Relaxed structures: amorphous Ta75Ge19Bi6 oxide

A learned potential made each cell by melting and quenching, and DFT then relaxed it at 0 K.

A cell of the glass, with its volume free (Bi2Ge6O70Ta22), relaxed in r2SCAN+rVV10:
100
Lattice="11.3731 0 0 0 11.3731 0 0 0 11.3731" pbc="T T T"
O 5.794 6.354 0.121
O 10.252 7.512 0.256
O 5.151 0.197 0.496
O 1.403 3.065 0.513
Ta 2.11 4.818 0.491
O 3.068 6.669 0.54
O 10.702 1.488 0.61
O 5.276 8.91 0.639
O 9.272 10.11 0.769
O 5.642 3.923 0.917
O 8.232 3.436 1.304
Ta 7.15 5.346 1.43
O 0.609 5.646 1.403
Ta 4.526 7.378 1.405
Ge 9.942 0.156 1.51
O 2.667 0.63 1.633
Ta 1.008 1.563 1.71
O 8.602 6.366 1.88
Ta 10.568 6.783 1.971
O 3.221 4.476 2.112
Ta 4.508 0.652 2.208
O 0.041 0.058 2.493
O 8.653 0.822 2.514
O 5.998 1.964 2.514
O 5.555 6.048 2.479
Ta 4.972 3.81 2.754
O 11.043 8.319 2.864
O 3.845 8.179 2.954
Ta 7.893 2.394 3.14
O 1.064 2.655 3.236
O 6.9 4.228 3.208
O 3.779 2.295 3.272
O 4.833 10.673 3.38
O 10.31 5.881 3.71
O 9.369 3.314 3.9
Ta 2.414 3.613 4.27
O 8.921 8.61 4.344
O 4.343 4.401 4.517
O 1.733 5.349 4.51
Ta 4.172 9.114 4.629
Ge 10.699 8.563 4.681
O 6.101 8.219 4.761
O 2.595 10.101 4.764
O 7.334 1.983 4.925
Ta 9.413 4.885 4.987
O 0.883 7.852 5.112
O 11.064 10.217 5.15
O 7.967 6.058 5.28
O 3.479 7.515 5.505
Ge 1.937 6.608 5.733
Ta 7.702 8.024 5.658
O 2.264 2.948 5.89
Ta 1.256 10.768 6.071
O 10.785 4.982 6.226
Bi 5.166 5.68 6.186
O 9.94 7.847 6.42
O 4.875 9.777 6.356
O 3.006 0.473 6.598
O 8.748 3.599 6.698
O 0.565 0.988 6.752
Ta 7.073 2.351 6.765
O 5.708 1.079 6.908
O 3.071 5.531 6.938
O 5.989 3.83 6.955
O 7.646 9.459 6.985
Ge 4.513 11.232 7.204
O 1.118 6.689 7.436
O 6.915 7.097 7.408
O 1.432 9.683 7.53
Ge 10.864 7.355 7.812
Bi 2.007 1.967 7.997
Ta 10.159 4.193 7.97
O 8.088 1.427 8.131
O 0.366 3.408 8.247
O 10.083 5.979 8.594
Ta 7.02 8.585 8.588
Ta 2.674 6.295 8.766
O 4.289 11.141 8.924
O 4.571 5.782 8.977
O 11.187 8.501 9.097
O 2.604 8.045 9.167
O 1.466 0.257 9.339
Ge 8.149 0.252 9.42
O 5.32 8.562 9.392
O 9.571 10.67 9.439
O 6.794 10.507 9.489
O 9.372 3.448 9.597
Ta 1.555 9.827 9.576
O 6.343 3.199 9.746
O 8.426 8.207 9.737
O 1.613 5.418 10.017
Ta 5.381 4.756 10.399
Ta 4.892 10.149 10.51
Ta 9.965 9.125 10.636
Ta 8.002 3.086 10.755
O 3.683 4.126 10.807
O 3.07 9.898 10.8
O 7.996 1.19 10.912
O 7.549 5.027 10.887
O 0.355 9.822 11.043

A cell of the glass, with its volume free (Bi2Ge5O68Ta22), relaxed in r2SCAN+rVV10:
97
Lattice="11.5217 0 0 0 11.5217 0 0 0 11.5217" pbc="T T T"
O 1.316 4.165 0.502
O 11.47 6.49 0.784
O 1.884 1.648 0.994
Ta 1.64 5.958 1.122
O 8.385 8.643 1.171
Ge 1.086 9.041 1.227
O 9.857 0.046 1.266
O 8.48 4.601 1.262
O 6.993 11.11 1.481
O 4.719 0.733 1.796
O 2.168 7.794 1.762
O 1.182 10.714 1.807
Bi 9.812 7.114 2.06
O 11.047 8.92 2.088
Ta 3.161 1.634 2.286
O 3.709 3.383 2.504
Ta 7.527 9.597 2.462
O 7.519 2.401 2.669
O 6.04 8.379 2.825
Ta 11.053 11.056 2.778
Ta 6.378 0.855 2.868
Ge 8.346 3.921 2.905
O 2.058 5.407 2.945
O 11.218 1.423 3.086
O 5.111 5.735 3.186
O 9.94 3.787 3.545
O 9.307 10.207 3.522
O 7.668 5.309 3.721
O 8.248 7.975 3.837
Ta 3.591 4.876 3.874
O 10.942 6.374 3.895
Ta 6.531 6.858 3.905
O 6.867 10.982 3.958
O 2.646 1.152 4.054
O 5.304 1.677 4.213
Ge 10.734 2.47 4.411
O 0.338 10.854 4.482
Ge 3.861 1.798 5.201
O 3.577 3.527 5.232
O 9.519 1.605 5.332
O 3.561 6.118 5.325
O 10.974 8.786 5.291
Ta 9.04 9.227 5.275
O 0.417 3.159 5.462
Ta 11.101 6.828 5.642
O 6.202 7.071 5.679
O 7.284 9.305 6.002
O 1.341 7.296 6.073
O 9.283 7.438 6.298
Ta 0.428 10.299 6.341
O 9.579 10.656 6.351
O 4.148 0.984 6.673
O 2.23 9.984 6.731
O 10.941 5.349 6.89
O 0.098 0.496 6.973
Ta 2.894 6.6 7.026
O 4.33 8.262 6.994
Ta 9.715 1.07 7.195
O 6.974 4.505 7.241
Ta 6.28 8.358 7.289
Ta 0.654 3.591 7.399
O 1.928 5.054 7.39
O 2.079 2.371 7.547
O 7.769 0.952 7.605
O 10.347 2.748 7.701
O 11.262 9.374 7.919
Bi 8.979 5.835 8.034
O 5.446 10.06 8.114
O 4.284 5.983 8.227
Ta 3.485 9.672 8.232
O 4.693 3.296 8.344
O 6.789 6.927 8.364
Ta 3.673 1.66 8.481
Ta 5.754 4.818 8.508
O 2.218 7.94 8.511
O 7.817 9.53 8.486
O 3.02 11.357 8.849
Ta 6.863 11.39 8.832
O 9.831 0.031 8.908
Ta 9.723 9.352 9.026
O 5.395 0.936 9.219
O 9.643 7.525 9.224
O 0.61 3.632 9.357
O 9.484 4.792 10.027
O 3.858 8.984 10.03
O 2.81 2.233 10.116
O 6.623 4.449 10.216
Ge 2.476 7.934 10.29
O 7.732 11.43 10.449
O 11.281 1.374 10.811
O 10.067 9.932 10.762
Ta 9.648 0.354 10.946
Ta 1.168 2.656 10.887
O 8.708 2.163 11
Ta 8.269 3.939 11.018
O 2.652 6.368 11.025
O 1.19 8.928 10.985

A cell of the glass, with its volume free (BiGe6O71Ta23), relaxed in r2SCAN+rVV10:
101
Lattice="11.2209 0 0 0 11.2209 0 0 0 11.2209" pbc="T T T"
O 9.881 3.947 0.001
O 5.511 0.503 0.244
O 1.143 3.908 0.188
O 4.256 7.903 0.183
Ta 8.218 8.223 0.411
O 2.444 10.351 0.682
O 11.07 10.237 0.905
O 3.776 3.791 1.017
Ta 9.191 5.358 1.118
O 1.519 7.547 1.15
Ta 9.916 0.319 1.29
O 8.458 9.9 1.25
O 6.629 7.564 1.386
O 11.105 1.787 1.566
O 7.736 0.94 1.757
O 3.683 1.25 1.835
O 7.769 4.497 1.882
O 9.085 7.163 1.983
Ta 4.895 8.112 2.026
Ta 0.432 3.51 2.116
O 10.83 5.208 2.111
Bi 1.465 9.336 2.32
O 5.922 9.749 2.536
Ta 3.809 2.816 2.738
O 3.533 9.175 2.73
O 2.097 3.625 2.935
Ta 7.462 10.599 3.012
O 5.435 3.699 3.14
O 4.372 6.698 3.182
O 9.674 0.076 3.302
Ta 7.094 4.416 3.695
O 7.001 6.288 3.723
O 8.13 2.777 3.772
O 8.326 9.111 3.799
O 10.899 3.221 3.861
Ta 8.668 7.262 4.213
O 1.108 0.447 4.308
O 6.92 0.525 4.392
O 3.596 1.902 4.509
O 8.916 5.142 4.593
O 10.491 7.175 4.692
O 1.977 7.633 4.664
Ge 3.615 6.987 4.762
Ta 10.583 11.112 5.03
Ge 10.276 4.161 5.218
O 3.241 5.343 5.299
Ta 7.846 1.924 5.434
O 10.938 9.422 5.405
O 6.531 3.486 5.542
Ta 2.226 1.294 5.616
O 4.726 8.023 5.691
O 7.835 7.622 5.818
O 8.896 0.263 5.973
O 0.293 5.131 6.031
O 9.413 2.884 6.116
Ta 0.611 7.576 6.102
O 1.641 2.965 6.175
O 5.89 5.869 6.402
O 0.225 0.798 6.612
Ta 2.248 4.695 6.832
O 2.944 0.209 6.947
Ge 5.69 4.243 6.921
Ta 6.211 7.673 6.93
O 1.61 9.055 6.97
O 6.873 1.408 7.062
O 1.856 6.505 7.241
O 6.737 9.583 7.242
O 4.014 3.93 7.268
O 10.493 7.55 7.526
Ta 7.683 11.083 7.756
Ge 10.884 0.781 8.302
O 6.821 4.077 8.254
O 7.718 7.069 8.262
Ta 2.34 10.106 8.345
O 9.492 10.979 8.4
O 5.037 7.587 8.507
O 9.815 5.003 8.651
O 1.678 4.114 8.801
Ta 9.417 6.933 8.935
O 10.78 2.361 9.003
O 0.969 11.123 9.073
O 7.058 0.276 9.453
O 2.067 8.558 9.518
O 3.803 10.65 9.483
O 4.628 3.383 9.702
Ta 11.078 4.104 9.695
Ge 6.151 4.195 9.859
O 0.2 6.22 10.111
Ge 5.495 7.428 10.184
O 9.501 8.429 10.166
O 3.054 5.739 10.365
O 6.816 8.58 10.359
O 2.656 1.827 10.551
Ta 2.978 3.763 10.556
O 5.935 5.755 10.571
Ta 1.804 7.097 10.611
O 7.074 3.068 10.845
O 8.576 6.271 10.802
O 9.148 0.926 10.883
Ta 7.229 1.224 11.11
Ta 3.602 0.336 11.188

A cell of the glass, with its volume free (Bi2Ge6O70Ta22), relaxed in r2SCAN+rVV10:
100
Lattice="11.2045 0 0 0 11.2045 0 0 0 11.2045" pbc="T T T"
O 3.691 2.546 0.028
O 1.479 4.12 0.116
Ge 3.221 4.244 0.183
O 9.622 3.813 0.618
Ta 5.107 1.547 0.685
O 6.854 10.2 0.859
O 2.243 7.687 1.052
O 6.742 4.57 1.359
Ta 0.06 3.145 1.453
O 7.785 7.903 1.455
O 3.792 4.769 1.749
Ta 7.883 6.006 1.746
O 4.699 0.107 1.909
O 5.307 2.631 2.175
O 0.261 4.841 2.275
O 10.001 2.108 2.521
Ta 7.488 9.371 2.615
Ge 2.379 8.082 2.74
O 1.398 2.487 2.769
Ta 5.353 4.473 2.819
O 9.24 5.777 2.95
O 6.332 6.209 3.067
O 8.652 10.828 3.125
O 3.744 7.194 3.24
O 2.748 9.742 3.16
O 0.738 7.652 3.273
O 5.76 9.284 3.284
Ta 11.082 6.05 3.701
Ta 4.265 10.771 3.669
O 0.316 0.322 3.8
Ta 9.745 0.955 3.997
O 8.174 8.259 4.023
O 3.331 1.088 4.144
O 6.409 3.587 4.229
Ta 1.526 1.727 4.532
O 4.237 4.966 4.474
O 1.279 5.189 4.619
O 6.006 0.391 4.71
Bi 5.182 7.368 4.723
O 8.414 1.936 5.046
O 11.028 2.499 5.121
O 10.174 6.594 5.293
Ta 6.531 2.225 5.479
O 10.184 9.264 5.525
O 4.423 9.746 5.458
Ta 2.774 5.043 5.744
Ta 8.894 7.93 5.793
O 3.324 6.945 5.946
O 1.516 0.326 5.986
O 2.375 3.098 5.976
O 10.038 0.435 6.069
O 4.721 2.215 6.101
O 7.71 6.296 6.21
O 7.207 9.134 6.215
Ta 5.968 10.428 6.415
O 1.292 8.673 6.592
Ta 0.252 10.302 6.578
O 9.446 4.001 6.847
Ta 10.117 2.246 6.954
O 6.726 0.83 7.136
O 6.96 3.308 7.056
O 1.63 5.748 7.262
O 4.102 4.63 7.36
Ta 7.879 4.959 7.497
Ta 3.678 2.631 7.648
Ta 2.278 7.452 7.63
O 9.1 8.21 7.778
O 3.045 0.878 8.024
O 0.327 2.209 8.129
O 5.216 10.024 8.17
O 8.904 1.607 8.284
O 4.07 7.262 8.395
O 11.167 10.514 8.39
O 6.378 5.658 8.55
O 5.224 2.437 8.729
Ge 4.676 5.665 8.719
O 9.079 5.866 8.747
O 2.648 9.475 8.761
Ge 3.76 10.786 8.861
Ta 7.104 1.877 8.966
O 2.454 3.387 8.99
O 7.964 3.688 9.401
O 10.842 4.383 9.45
O 1.589 7.343 9.489
Ta 8.807 7.658 9.54
O 7.16 11.183 9.535
Ge 0.852 3.147 9.659
O 7.073 8.317 9.805
O 4.59 0.128 10.345
Ge 9.285 4.56 10.251
O 4.116 5.313 10.333
Ta 6.109 9.845 10.398
Bi 10.759 10.807 10.414
O 9.984 8.723 10.452
Ta 2.491 8.562 10.609
O 4.409 8.865 10.755
O 6.656 1.955 10.923
O 0.352 1.973 10.971
O 1.432 10.053 11.048
O 8.682 6.127 11.076

A cell of the glass, with its volume free (Bi2Ge5O68Ta22), relaxed in r2SCAN+rVV10:
97
Lattice="11.4498 0 0 0 11.4498 0 0 0 11.4498" pbc="T T T"
O 6.542 2.515 0
Ta 6.635 6.295 0.009
O 8.113 7.384 0.039
Ta 1.623 4.972 0.233
Bi 2.478 9.685 0.228
O 3.462 5.301 0.69
O 7.609 4.783 0.911
O 2.974 1.821 0.98
Ta 8.173 2.977 0.954
O 0.794 10.562 1.175
Ta 9.174 8.389 1.32
O 8.716 10.138 1.31
O 9.966 3.234 1.646
O 5.567 6.508 1.593
O 1.719 6.881 1.679
O 1.1 4.073 1.781
Ta 7.012 11.236 1.813
O 5.469 1.119 2.02
O 5.597 10.009 2.056
Ta 3.762 6.425 2.182
O 7.949 1.556 2.253
O 10.539 7.843 2.546
Ta 3.781 1.368 2.631
O 7.876 7.892 2.626
O 3.64 8.287 2.598
O 3.006 11.037 2.713
O 0.946 1.627 2.852
Ge 0.761 7.717 2.935
Ta 0.613 11.198 2.971
Ta 11.218 3.213 3.059
O 10.286 11.286 3.381
O 10.888 5.022 3.606
O 1.097 9.323 3.614
Ta 4.449 9.683 3.641
O 7.691 10.814 3.612
O 3.642 5.424 3.692
O 3.743 2.796 3.867
O 9.843 2.313 4.153
Ge 7.545 8.206 4.286
O 4.749 0.093 4.358
Ta 8.738 0.788 4.428
O 1.202 6.847 4.357
O 5.931 8.907 4.472
O 7.014 6.597 4.848
O 1.163 11.407 4.947
O 0.705 3.39 5.007
O 7.03 1.568 5.134
Ta 0.422 5.36 5.217
O 8.965 8.598 5.226
O 3.307 9.194 5.163
Ta 3.562 4.182 5.325
Ge 5.809 0.458 5.724
Ta 1.615 9.762 5.753
O 2.172 5.262 6.045
O 9.153 0.121 6.116
O 5.06 4.948 6.073
O 10.498 6.05 6.23
O 0.207 8.654 6.242
O 6.69 10.568 6.424
O 3.049 2.802 6.473
Ta 6.543 6.193 6.595
Bi 1.169 1.888 6.725
Ta 9.858 7.823 6.833
O 4.575 0.591 6.983
O 7.471 4.659 7.102
O 8.123 7.181 7.265
O 2.182 10.648 7.338
Ta 8.18 10.577 7.638
O 5.446 7.335 7.653
O 9.677 9.477 7.851
O 11.417 2.935 8.28
O 10.766 7.218 8.494
Ta 3.67 11.36 8.493
O 6.769 2.69 8.744
O 2.476 1.5 8.764
Ge 7.523 4.22 8.781
O 7.083 9.436 8.781
O 8.246 0.498 8.855
O 4.241 9.568 8.872
Ge 5.633 8.49 8.974
O 9.194 4.323 9.204
O 5.183 0.649 9.505
O 6.617 5.32 9.805
Ta 10.545 3.172 9.894
O 1.282 9.305 9.899
Ta 6.834 1.26 10.042
Ta 0.234 7.793 9.977
O 2.345 3.65 10.509
O 1.497 6.543 10.504
O 5.558 7.656 10.519
O 2.909 11.375 10.521
Ta 2.127 1.776 10.676
O 0.302 1.745 10.793
O 8.988 2.258 10.803
O 11.291 4.549 10.858
O 10.577 8.159 11.392
O 7.06 11.336 11.372

A cell of the glass, with its volume free (Bi2Ge6O70Ta22), relaxed in r2SCAN+rVV10:
100
Lattice="11.1662 0 0 0 11.1662 0 0 0 11.1662" pbc="T T T"
O 0.126 6.46 0.043
O 3.525 6.785 0.031
O 1.68 0.906 0.059
O 5.227 1.92 0.187
Ta 6.98 1.313 0.304
Ta 0.183 8.384 0.287
O 3.429 3.835 0.358
O 9.132 4.968 0.56
Ta 11.135 1.449 0.678
O 7.11 3.478 0.899
O 4.82 9.071 1.093
O 8.912 1.798 1.169
O 6.902 6.577 1.206
O 10.936 3.494 1.299
O 1.662 7.904 1.53
Ta 3.936 2.411 1.619
Ta 3.49 7.754 1.691
O 6.707 0.222 1.832
O 10.916 9.498 1.755
Ta 8.863 3.549 1.873
O 4.044 0.571 2.218
O 2.232 2.718 2.3
Ta 5.261 10.284 2.495
O 0.098 1.27 2.571
O 5.07 3.304 2.76
O 3.765 6.38 2.903
Ta 7.505 7.08 2.915
O 9.35 7.477 3.038
O 6.707 8.843 3.017
O 7.595 5.032 3.103
O 3.578 9.106 3.202
Ge 10.486 8.847 3.318
Ta 0.732 2.916 3.53
O 9.857 3.431 3.524
O 7.595 2.564 3.616
O 1 4.767 3.663
Ge 6.411 3.867 3.78
O 9.655 10.147 4.042
O 0.831 8.396 4.111
Bi 2.174 6.303 4.5
O 5.351 10.411 4.458
O 6.683 7.09 4.698
Bi 2.286 9.925 4.747
O 2.007 2.18 4.792
Ge 9.023 2.582 4.944
O 5.467 4.549 5.037
Ta 6.267 8.913 5.24
O 10.868 2.519 5.352
O 8.748 0.96 5.492
O 8.306 3.82 5.916
O 7.788 9.59 5.905
O 0.284 11.148 5.912
O 2.847 8.339 6.042
Ta 9.574 10.473 5.963
O 2.872 4.934 6.171
O 10.276 8.632 6.205
Ta 1.138 1.636 6.412
O 2.882 0.758 6.664
O 0.592 6.188 6.789
Ta 4.964 4.666 6.873
O 5.362 8.954 6.895
O 4.832 2.719 7.02
O 8.989 6.158 7.016
O 4.689 6.535 7.162
Ge 10.358 7.213 7.164
O 1.163 3.242 7.49
O 6.654 4.781 7.578
Ge 4.256 1.245 7.669
Ta 1.784 4.996 7.746
O 5.66 0.211 7.778
Ta 8.553 4.42 7.768
Ta 3.664 8.075 7.785
O 9.473 2.671 7.867
O 9.466 10.966 7.857
O 2.67 9.753 8.321
O 0.678 0.818 8.414
O 3.632 4.434 8.462
O 2.558 6.745 8.62
O 7.754 9.078 8.728
O 10.378 7.825 8.824
Ta 6.083 9.908 8.911
O 10.166 4.96 9.009
Ta 9.721 1.226 9.065
O 3.485 1.038 9.261
O 4.794 8.634 9.331
O 7.842 3.992 9.548
Ta 1.937 11.082 9.461
Ge 8.811 8.012 9.624
O 8.021 1.386 9.839
O 1.547 4.684 9.82
O 7.853 6.584 9.763
O 10.747 2.637 10.232
Ta 3.525 5.169 10.283
O 5.425 5.153 10.262
O 1.213 9.495 10.403
O 6.34 10.824 10.485
O 10.296 0.198 10.705
Ta 10.928 4.663 10.654
Ta 7.194 5.171 10.862
O 9.413 8.545 11.15
